Relaxed structures: Al0.125Ga0.875As0.5625Sb0.4375/In0.75Al0.25As on InP(001)

Each layer is strained to the substrate's lattice, and an alloy is one quasirandom cell.

A superlattice of the two layers (Al9As39Ga20In19Sb9), relaxed in r2SCAN:
96
Lattice="8.3226 0 0 0 8.3226 0 0 0 35.7013" pbc="T T T"
Al 0.097 8.303 0.717
Ga 4.079 0.002 0.812
Ga 0.006 4.195 0.855
Ga 4.161 4.164 0.889
As 2.067 4.176 2.231
As 2.053 8.305 2.206
Sb 6.271 8.306 2.248
As 6.262 4.184 2.27
Ga 2.012 2.079 3.554
Ga 2.072 6.239 3.621
Ga 6.341 2.17 3.688
Al 6.246 6.149 3.767
As 0.065 2.095 5.061
Sb 4.126 2.092 5.106
As 0.05 6.226 5.061
As 4.107 6.224 5.063
Ga 0.107 4.165 6.447
Ga 0.089 8.317 6.43
Ga 4.06 8.202 6.536
Ga 4.044 4.276 6.557
As 2.04 4.197 7.957
Sb 6.27 4.198 7.969
As 2.042 8.288 7.95
Sb 6.269 8.282 7.966
Ga 2.07 2.095 9.28
Ga 1.986 6.228 9.389
Ga 6.24 2.076 9.476
Ga 6.366 6.243 9.589
Sb 4.097 2.092 10.949
Sb 0.056 2.083 10.951
As 0.073 6.232 10.959
Sb 4.119 6.231 10.953
Ga 0.034 4.259 12.444
Al 0.124 8.203 12.419
Ga 4.032 8.321 12.5
Ga 4.138 4.164 12.554
As 2.046 4.183 13.898
As 6.282 4.2 13.856
As 2.053 8.279 13.949
Sb 6.25 8.29 13.895
Ga 1.986 2.094 15.247
Ga 6.345 2.192 15.284
Al 6.226 6.122 15.407
Ga 2.085 6.201 15.351
As 0.015 2.105 16.71
Sb 4.151 2.189 16.732
As 0.006 6.216 16.705
As 4.145 6.112 16.764
In 0.028 4.17 18.331
In 4.161 8.235 18.295
In 0 8.314 18.277
Al 4.132 4.253 18.361
As 2.185 4.195 19.837
As 6.137 4.186 19.773
As 2.087 8.295 19.866
As 6.237 8.305 19.854
In 2.148 2.087 21.392
In 6.172 2.102 21.372
In 6.199 6.225 21.421
In 2.127 6.239 21.481
As 8.314 2.091 22.855
As 8.299 6.238 22.949
As 4.168 2.081 23.073
As 4.193 6.247 23.125
Al 4.181 0.023 24.462
In 8.291 0.036 24.469
Al 4.181 4.143 24.453
In 8.294 4.131 24.465
As 2.189 0.007 25.882
As 2.183 4.158 25.859
As 6.119 0.108 25.978
As 6.13 4.058 25.955
Al 6.183 2.096 27.443
In 2.145 6.23 27.443
In 6.184 6.234 27.435
In 2.138 2.096 27.453
As 8.218 2.079 28.826
As 0 6.253 28.921
As 4.269 2.176 28.997
As 4.169 6.152 29.098
In 8.29 4.14 30.448
In 4.179 0.031 30.519
In 8.304 0.03 30.468
Al 4.192 4.137 30.492
As 2.171 4.13 31.886
As 2.067 0.027 32.046
As 6.149 4.15 31.977
As 6.256 0.012 32.085
In 2.112 6.183 33.515
In 2.092 2.141 33.58
In 6.234 2.111 33.626
In 6.22 6.213 33.593
As 0.031 6.202 35.111
As 0.021 2.128 35.18
As 4.143 2.106 35.203
As 4.139 6.22 35.185
